Relaxed structures from a DFT study of interstitial H near the interface of HfO2 on In-terminated InP(001)

They can include metastable forms and reference structures, such as a clean host or a free molecule. Learned potentials proposed many of the starting structures, and made any amorphous part.

A periodic cell (H3Hf40In48O91P40, net moment 1 μB), relaxed in HSE06:
222
Lattice="11.8136 0 0 0 11.8136 0 -0.8021 0.7051 27.9106" pbc="T T T"
O 1.326 1.66 0.205
In 9.251 5.464 0.185
In 11.734 8.8 0.253
In 5.272 9.286 0.273
In 11.241 2.98 0.576
In 8.544 0.125 0.671
In 2.709 0.149 1.149
H 1.667 5.265 1.206
P 7.064 4.558 1.53
P 9.989 7.549 1.627
P 3.953 7.568 1.656
P 4.285 1.893 1.906
P 6.843 10.5 1.889
P 1.014 10.388 1.995
P 0.917 4.461 2.086
P 9.889 1.6 2.178
In 5.532 6.022 3.022
In 8.456 8.988 3.17
In 8.332 3.21 3.321
In 11.328 6.174 3.335
In 5.522 0.203 3.418
In 2.666 3.177 3.411
In 2.583 8.934 3.355
In 11.42 0.1 3.494
P 6.971 7.485 4.63
P 1.151 1.639 4.807
P 9.885 4.632 4.782
P 4.129 4.708 4.771
P 1.076 7.531 4.827
P 9.887 10.404 4.802
P 4.019 10.486 4.806
P 6.996 1.673 4.861
In 11.415 3.131 6.209
In 8.412 6.093 6.236
In 5.559 8.98 6.182
In 5.514 3.174 6.269
In 2.595 6.086 6.265
In 11.417 9.017 6.283
In 2.566 11.963 6.303
In 8.495 11.964 6.258
P 9.99 1.619 7.717
P 4.041 1.681 7.715
P 1.083 4.608 7.681
P 9.933 7.529 7.709
P 4.067 7.57 7.728
P 7.028 10.452 7.686
P 6.987 4.618 7.764
P 1.075 10.501 7.755
In 5.557 11.981 9.086
In 8.506 3.109 9.159
In 2.555 3.165 9.165
In 5.51 6.095 9.236
In 11.438 6.084 9.168
In 2.568 9.027 9.202
In 8.51 9.01 9.201
In 11.441 11.974 9.251
P 7.029 1.594 10.594
P 9.988 4.585 10.613
P 4.087 10.551 10.574
P 1.108 1.709 10.662
P 3.961 4.657 10.693
P 7.047 7.538 10.68
P 1.075 7.559 10.674
P 10.029 10.408 10.716
In 5.495 3.09 11.966
In 5.555 9.09 12.035
In 2.641 12.044 12.028
In -0.294 3.253 12.143
In 8.544 6.021 12.122
In 8.503 11.903 12.062
In 2.474 6.132 12.242
In 11.448 8.913 12.315
P 9.968 1.677 13.42
P 6.96 4.518 13.433
P 4.073 7.713 13.543
P 1.286 10.537 13.513
P 4.126 1.651 13.585
P 7.016 10.485 13.579
P 9.965 7.335 13.746
P 0.928 4.764 13.793
In 11.335 11.874 14.688
In 8.299 2.91 14.83
In 2.818 3.438 14.752
In 5.612 6.15 14.776
In 8.4 8.902 14.997
In 5.762 12.131 15.039
In 2.968 9.411 15.077
O 10.172 10.197 15.172
O 3.993 5.073 15.575
In 11.039 6.018 15.765
O 7.204 1.51 15.912
O 9.49 4.315 15.853
O 7.069 7.195 15.871
O 4.48 10.65 16.004
H 2.175 8.959 16.532
O -0.368 7.955 16.716
O -0.198 11.837 16.742
O 2.538 3.088 16.804
Hf 10.727 9.871 17.045
O 0.994 5.67 17.122
O 8.627 9.053 17.149
Hf 3.157 5.129 17.416
O 5.081 1.165 17.61
O 7.033 3.633 17.697
Hf 8.967 4.088 17.758
O 3.032 7.128 17.845
O 6.835 11.252 17.795
O 9.123 2.046 17.892
O -0.05 2.833 17.934
O 10.304 5.752 17.874
Hf 7.218 7.431 17.853
Hf 4.857 10.874 17.936
Hf 7.116 1.534 18.143
Hf 3.427 2.042 18.248
Hf 1.012 7.579 18.203
O 4.43 3.878 18.337
O 5.842 8.828 18.27
O 0.618 9.57 18.329
O 9.775 11.128 18.322
Hf 10.934 1.087 18.371
O 5.509 6.339 18.366
O 2.959 11.81 18.42
Hf 0.111 4.56 18.774
O 7.893 5.626 18.886
Hf 8.124 10.206 19.05
O 2.085 4.834 19.181
Hf 6.03 4.583 19.419
Hf 4.281 7.689 19.41
O 8.532 7.999 19.397
O 4.013 9.808 19.534
O 9.967 4.173 19.579
O 0.466 11.913 19.609
Hf 1.895 10.472 19.668
O 6.311 2.605 19.835
O -0.176 6.866 19.841
O 2.171 8.218 19.927
O 7.738 12.3 19.89
Hf 9.558 6.339 19.97
O 3.116 2.484 20.17
O 10.423 1.508 20.508
O 4.186 5.642 20.497
O 9.505 10.178 20.629
O 6.828 9.852 20.657
O 5.039 12.142 20.719
O 0.361 4.063 20.759
Hf 2.371 4.31 21.133
O 0.58 9.922 21.343
Hf 10.988 11.498 21.261
Hf 6.798 1.441 21.409
Hf 10.282 3.314 21.445
O 4.886 8.024 21.363
Hf 4.996 10.238 21.425
O 6.549 5.037 21.452
O 2.865 11.121 21.5
O 9.357 5.252 21.697
Hf 1.038 7.843 21.701
Hf 3.435 1.289 21.796
O 8.276 2.786 22.017
Hf 8.237 9.944 22.166
O 1.883 6.012 22.316
Hf 5.08 6.162 22.309
O 2.046 2.73 22.351
O 5.053 2.153 22.556
O 8.228 8.033 22.551
O 6.798 11.48 22.635
O 0.475 12.291 22.617
O -0.398 7.753 22.944
O 9.745 11.193 22.867
O 2.358 8.789 22.958
O 3.964 4.582 23.056
Hf 7.912 4.645 23.147
O -0.539 3.401 23.208
Hf 1.665 10.709 23.271
O 4.727 10.211 23.421
O 2.753 0.772 23.768
Hf 0.831 2.084 23.925
O 6.57 6.071 23.851
O 4.105 6.841 24.101
Hf 2.319 5.698 24.291
O 9.157 5.972 24.269
O 8.068 9.893 24.333
O 0.011 10.032 24.344
O 6.611 3.324 24.398
Hf 4.656 3.05 24.451
O 9.029 3.465 24.517
Hf 8.111 7.765 24.521
Hf 6.308 11.004 24.637
O 2.309 3.662 24.732
O 0.308 5.917 24.74
O 10.897 0.896 24.755
O 6.045 8.449 24.806
Hf 3.84 8.837 24.756
Hf 9.936 10.807 24.838
O 5.218 0.962 24.947
Hf -0.047 8.046 24.913
Hf 10.557 4.668 25.036
O 2.545 10.38 25.107
O 2.053 7.607 25.244
O 8.004 12.16 25.218
O 9.867 8.591 25.386
Hf 7.925 2.245 25.652
O 0.032 3.192 25.748
Hf 5.576 6.569 25.715
Hf 3.427 12.11 25.811
O 1.488 1.211 25.934
O 4.934 4.666 25.953
O 4.909 10.482 26.128
O 7.42 6.829 26.403
O 3.75 2.412 26.472
Hf -0.539 1.196 26.634
O 4.233 7.812 26.648
Hf 1.874 3.321 26.71
O 10.659 11.091 26.809
O 9.546 2.167 26.971
O 10.038 5.068 26.952
O 2.164 5.233 26.99
O 0.293 8.219 27.074
O 6.772 2.324 27.323
In 2.18 7.285 27.393
In 5.132 3.531 27.839
H 8.456 11.3 27.76
O 3.125 11.583 27.768

A periodic cell (H5Hf80In96O182P80, charge +1), relaxed in HSE06:
443
Lattice="11.8136 11.8136 0 -11.8136 11.8136 0 -0.8021 0.7051 27.9106" pbc="T T T"
O 1.329 1.616 0.225
In -2.67 5.612 0.197
In -0.058 8.836 0.249
In 5.233 9.282 0.214
O 1.446 13.277 0.245
In -2.747 17.461 0.179
In -6.526 9.318 0.277
H -2.207 10.478 0.322
In -0.104 20.626 0.261
In -0.25 14.989 0.548
In -0.519 2.883 0.611
In -3.027 12.013 0.616
In 8.567 11.899 0.686
H 1.651 5.247 1.188
In 2.774 11.911 1.186
In -9.092 11.954 1.159
P -4.671 16.309 1.52
P 7.19 16.304 1.542
P -1.745 7.51 1.644
P 3.983 7.538 1.63
P 1.353 16.623 1.621
P 4.044 19.38 1.631
P -1.77 19.309 1.653
P 6.849 10.445 1.847
P -4.862 10.576 1.769
P -7.504 13.707 1.886
P 4.37 13.688 1.887
P 1.071 10.338 2.031
P 1.055 22.163 2.006
P 0.916 4.446 2.077
P -1.714 13.575 2.073
P 9.897 13.384 2.206
In 5.617 6.037 2.984
In 5.654 17.877 3.004
In 8.467 8.942 3.15
In -3.334 9.025 3.1
In 2.655 15.122 3.204
In -0.244 17.858 3.181
In -6.207 12.007 3.35
In -3.347 15.007 3.326
In 2.669 20.714 3.344
In 2.686 3.166 3.389
In -0.436 6.147 3.383
In 2.64 8.889 3.365
In -0.311 11.98 3.434
In 5.589 11.992 3.401
In 8.39 14.991 3.4
In 11.467 11.887 3.488
P -4.757 7.517 4.611
P 7.015 7.462 4.631
P 4.186 4.7 4.704
P -1.862 10.436 4.708
P 1.261 13.516 4.71
P -1.791 16.467 4.716
P 4.2 16.509 4.67
P 1.193 1.622 4.795
P -1.881 4.619 4.821
P 1.126 7.51 4.841
P 9.918 10.364 4.76
P -7.723 10.498 4.76
P 4.068 10.475 4.785
P -4.743 13.478 4.807
P 1.14 19.307 4.777
P 7.032 13.448 4.88
In -0.345 3.103 6.221
In -3.358 6.106 6.244
In 2.661 6.058 6.249
In -6.205 8.99 6.159
In -0.363 9.045 6.235
In 5.596 8.97 6.175
In -3.258 11.95 6.216
In 2.618 11.997 6.244
In -0.312 14.938 6.16
In -6.237 14.979 6.216
In 5.53 14.985 6.232
In -3.298 17.889 6.192
In 2.684 17.884 6.207
In -0.345 20.788 6.231
In -9.184 11.948 6.276
In 8.545 11.919 6.25
P 1.157 16.42 7.64
P 1.14 4.591 7.668
P -1.83 7.552 7.684
P 4.109 7.555 7.712
P 7.068 10.428 7.682
P -4.73 10.453 7.659
P 1.119 10.524 7.698
P -1.76 13.428 7.663
P 10.029 13.401 7.703
P -7.715 13.493 7.675
P 4.08 13.494 7.697
P -4.761 16.423 7.707
P 7.013 16.424 7.73
P -1.825 19.335 7.69
P 4.121 19.377 7.692
P 1.117 22.292 7.703
In -0.335 6.082 9.138
In -6.213 11.973 9.06
In 5.592 11.972 9.068
In -3.259 14.903 9.116
In 8.531 14.906 9.127
In -0.318 17.878 9.138
In 2.607 3.143 9.15
In 5.569 6.074 9.201
In -3.267 9.007 9.19
In 2.593 9.031 9.16
In -0.334 11.969 9.222
In 2.59 14.972 9.153
In 5.545 17.899 9.216
In -3.26 20.799 9.192
In 2.604 20.823 9.167
In -0.325 23.754 9.226
P -7.696 10.539 10.541
P -1.799 4.576 10.576
P 1.103 7.563 10.644
P 4.109 10.543 10.55
P -4.742 13.401 10.566
P 7.06 13.399 10.578
P -10.671 13.501 10.635
P 1.133 13.517 10.645
P -1.788 16.385 10.579
P 4.008 4.649 10.662
P -4.736 7.529 10.66
P -1.75 10.409 10.698
P 3.993 16.467 10.677
P -4.731 19.332 10.665
P 1.11 19.364 10.652
P -1.746 22.205 10.703
In -6.284 14.889 11.943
In -6.242 9.071 12.015
In 5.576 9.073 12.009
In -3.287 11.893 12.049
In 8.537 11.891 12.044
In -9.145 12.021 12.009
In 2.659 12.031 12.012
In 5.518 14.892 11.95
In -0.269 3.238 12.11
In -3.252 5.998 12.101
In -0.276 15.054 12.132
In -3.238 17.807 12.104
In 2.5 6.121 12.204
In 2.493 17.93 12.229
In -0.347 8.9 12.297
In -0.336 20.706 12.305
P -1.838 13.487 13.418
P 9.993 13.482 13.411
P -4.831 16.317 13.422
P 6.976 16.318 13.427
P -7.724 7.698 13.53
P 4.088 7.702 13.519
P -10.509 10.523 13.503
P 1.293 10.528 13.499
P -4.783 10.469 13.562
P 7.041 10.469 13.553
P -7.664 13.451 13.557
P 4.142 13.457 13.569
P -1.841 7.321 13.731
P -1.826 19.127 13.737
P 0.942 4.764 13.753
P 0.937 16.573 13.782
In -0.48 11.854 14.676
In -8.986 15.241 14.711
In 2.823 15.239 14.743
In -0.463 23.67 14.685
In -3.515 14.704 14.837
In 8.315 14.705 14.824
In -6.198 17.942 14.756
In 5.603 17.931 14.775
In -3.423 8.874 14.993
In -6.049 12.105 15.023
In 5.781 12.113 15.007
In -3.407 20.69 14.983
In -8.841 9.386 15.069
In 2.974 9.394 15.054
O -1.653 10.181 15.162
O -1.629 21.988 15.16
O 3.991 5.062 15.562
O 3.973 16.885 15.597
In -0.81 6.006 15.764
In -0.807 17.811 15.784
O -2.337 4.309 15.87
O -4.762 7.153 15.892
O -4.63 13.313 15.918
O 7.202 13.315 15.908
O -2.345 16.12 15.877
O -4.745 18.983 15.862
O -7.346 10.648 15.995
O 4.481 10.649 15.972
H 2.177 8.957 16.514
H 2.183 20.741 16.524
O -0.41 7.944 16.711
O -0.241 11.84 16.736
O -0.398 19.746 16.733
O -0.209 23.64 16.744
O -9.297 14.888 16.765
O 2.503 14.883 16.798
Hf -1.122 9.866 17.041
Hf -1.1 21.672 17.039
O 0.943 5.652 17.104
O -3.22 9.053 17.145
O 0.939 17.46 17.142
O -3.204 20.855 17.138
Hf 3.122 5.104 17.388
Hf 3.087 16.915 17.419
O -6.772 12.967 17.621
O 5.062 12.973 17.613
O -4.821 15.435 17.703
O 6.989 15.437 17.708
Hf -2.896 4.088 17.771
O 2.992 7.105 17.817
O -5.016 11.243 17.795
O 6.813 11.242 17.782
Hf -2.885 15.892 17.78
Hf -4.626 19.228 17.843
O -0.042 2.806 17.946
O -1.553 5.753 17.898
Hf -4.646 7.411 17.87
Hf -6.994 10.858 17.933
Hf 4.835 10.868 17.906
O -2.734 13.848 17.901
O 9.102 13.863 17.896
O -0.108 14.662 17.943
O -1.561 17.559 17.909
O 2.988 18.908 17.876
Hf -4.737 13.335 18.145
Hf 7.093 13.339 18.139
Hf 0.977 7.566 18.186
O -6.027 8.818 18.249
O 5.804 8.811 18.235
Hf -8.44 13.833 18.226
Hf 3.402 13.843 18.244
Hf 0.967 19.367 18.233
O 0.588 9.561 18.302
O -2.069 11.121 18.334
O 9.748 11.122 18.301
O -7.43 15.67 18.331
O 4.385 15.695 18.345
O 0.597 21.362 18.331
Hf -0.905 1.074 18.373
O -8.892 11.785 18.42
O 2.926 11.798 18.385
Hf -0.916 12.903 18.359
O -6.34 18.136 18.352
O -6.335 6.341 18.455
Hf 0.072 4.541 18.765
Hf 0.049 16.372 18.815
O -3.966 5.604 18.919
O -3.968 17.428 18.903
Hf -3.727 10.189 19.035
Hf 8.105 10.194 19.025
O 2.044 4.829 19.159
O 2.024 16.635 19.209
Hf -7.577 7.693 19.433
Hf 4.242 7.683 19.373
O -3.32 7.983 19.386
Hf -5.829 16.378 19.411
O -3.319 19.803 19.389
O -7.833 9.792 19.548
O 3.985 9.801 19.502
Hf 5.977 16.376 19.462
O -1.879 4.158 19.585
Hf 1.863 10.472 19.633
O -11.38 11.891 19.613
O 0.424 11.909 19.59
O -1.909 15.975 19.618
Hf -9.955 10.447 19.681
O -5.528 14.403 19.846
O 6.289 14.402 19.844
O -0.21 6.882 19.851
O 2.141 8.213 19.9
O -4.111 12.274 19.899
O 7.722 12.289 19.883
O -0.225 18.653 19.864
Hf -2.295 6.329 19.972
Hf -2.313 18.143 19.998
O 2.128 20.011 19.955
O -8.752 14.276 20.152
O 3.083 14.28 20.161
O -1.409 1.5 20.515
O 4.141 5.625 20.478
O -1.434 13.327 20.517
O -5.03 9.812 20.642
O 6.8 9.84 20.629
O -2.343 10.128 20.617
O 4.126 17.348 20.581
O -2.323 21.984 20.61
O -6.815 12.121 20.721
O 5.018 12.131 20.7
O 0.332 4.051 20.75
O 0.292 15.868 20.807
Hf 2.343 4.293 21.105
Hf -0.894 11.481 21.218
Hf 2.304 16.116 21.161
O 4.852 8.011 21.33
O 0.529 9.903 21.309
Hf -0.849 23.302 21.268
O -6.985 7.973 21.387
Hf -6.85 10.223 21.448
Hf 4.963 10.227 21.387
Hf -5.059 13.223 21.408
Hf 6.789 13.239 21.407
O 0.55 21.724 21.361
Hf -1.549 3.306 21.455
O -8.984 11.102 21.509
O 2.82 11.118 21.451
Hf -1.584 15.122 21.494
O -5.316 16.831 21.453
O 6.497 16.821 21.505
Hf 0.957 7.834 21.648
O -2.489 5.243 21.709
O -2.517 17.044 21.736
Hf 1.015 19.621 21.744
Hf -8.428 13.083 21.778
Hf 3.424 13.089 21.775
O 8.264 14.588 22.035
Hf -3.616 9.901 22.143
Hf 8.211 9.93 22.13
O -3.589 14.57 22.068
O 1.809 6.003 22.269
O 2.005 14.5 22.326
Hf -6.786 17.972 22.276
O -9.798 14.541 22.352
O 1.851 17.796 22.369
Hf 4.997 17.925 22.367
O -3.621 7.989 22.537
O -6.813 13.948 22.542
O 5.046 13.951 22.546
O -3.611 19.829 22.519
O -5.089 11.414 22.623
O 6.76 11.45 22.616
O -11.363 12.297 22.631
O 0.412 12.255 22.569
O -2.135 11.21 22.841
O -0.442 7.724 22.936
O 2.308 8.768 22.921
O 9.696 11.201 22.856
O -7.917 16.391 23.027
O -0.437 19.55 22.965
O 2.306 20.588 22.996
O -0.567 3.408 23.221
Hf -3.913 4.639 23.15
Hf 1.616 10.682 23.211
O 3.931 16.333 23.239
Hf -3.975 16.438 23.162
Hf -10.183 10.702 23.282
O -0.648 15.2 23.322
O -7.173 10.18 23.435
O 4.638 10.232 23.376
O 2.699 12.537 23.72
O -9.06 12.6 23.77
Hf 0.759 13.834 23.85
O -5.309 17.899 23.835
Hf 0.784 2.103 23.914
O -5.285 6.049 23.879
O 4.036 6.832 24.063
Hf 2.224 5.711 24.218
O 4.037 18.626 24.157
O -2.701 5.967 24.32
O -3.764 9.857 24.288
O 8.031 9.881 24.287
O -0.055 10.033 24.291
O -2.761 17.787 24.311
O -0.047 21.859 24.333
Hf -7.246 14.845 24.404
O -5.306 15.146 24.361
O 6.665 15.055 24.386
Hf 2.196 17.496 24.438
Hf -3.76 7.759 24.513
Hf 4.74 14.828 24.459
Hf -3.775 19.595 24.49
O -2.773 3.466 24.561
Hf -5.557 10.897 24.63
Hf 6.251 10.938 24.6
O -2.899 15.282 24.615
O 2.237 3.701 24.736
O 5.972 8.499 24.731
Hf 3.76 8.84 24.702
O 1.895 15.462 24.706
O -0.988 0.921 24.76
O 0.221 5.907 24.795
O -5.806 8.473 24.805
Hf -8.068 8.811 24.808
Hf -1.926 10.825 24.815
O -0.978 12.761 24.765
O 0.149 17.749 24.845
Hf -1.936 22.62 24.826
Hf -0.105 8.061 24.895
O 5.181 12.725 24.918
Hf -0.107 19.876 24.937
O -6.577 12.747 24.954
O -9.335 10.393 25.125
O 2.457 10.369 25.076
Hf -1.348 4.702 25.19
O 1.991 7.581 25.208
Hf -1.429 16.524 25.178
O -3.869 12.042 25.27
O 7.974 12.096 25.253
O 1.961 19.436 25.292
O -1.995 8.584 25.393
O -2.019 20.413 25.39
Hf -4.05 13.97 25.61
Hf -6.309 6.549 25.73
Hf 3.369 12.108 25.735
Hf 7.964 14 25.667
Hf -6.333 18.378 25.659
O -0.033 3.236 25.831
Hf -8.395 12.106 25.794
O 1.365 13.131 25.816
O -10.367 13.041 25.902
O 5.079 16.411 26.032
O -6.927 16.487 25.974
O -6.969 10.453 26.124
O 4.826 10.464 26.077
O 3.685 14.231 26.34
O -0.257 15.224 26.292
O -4.457 6.888 26.417
O -8.1 14.218 26.419
O -4.52 18.746 26.385
Hf -0.534 1.159 26.625
O 4.164 7.817 26.597
Hf 1.848 3.325 26.715
O -7.633 7.773 26.657
Hf -0.633 13.027 26.67
Hf 1.814 15.106 26.679
O 2.311 17.059 26.663
O -1.119 11.075 26.765
O -1.157 22.884 26.791
O -2.472 13.766 26.949
O 9.554 13.957 27.015
O -2.004 5.067 27.146
O 2.111 5.206 27.111
O 0.27 8.213 27.063
O -2.136 16.963 27.116
O 0.228 20.022 27.095
O -5.096 14.096 27.322
O 6.779 14.063 27.313
In 2.143 7.274 27.37
In 2.033 18.982 27.515
O 3.092 11.586 27.697
O -8.688 11.606 27.761
In -6.704 15.317 27.811
In 5.156 15.275 27.848
H 8.577 11.264 27.863
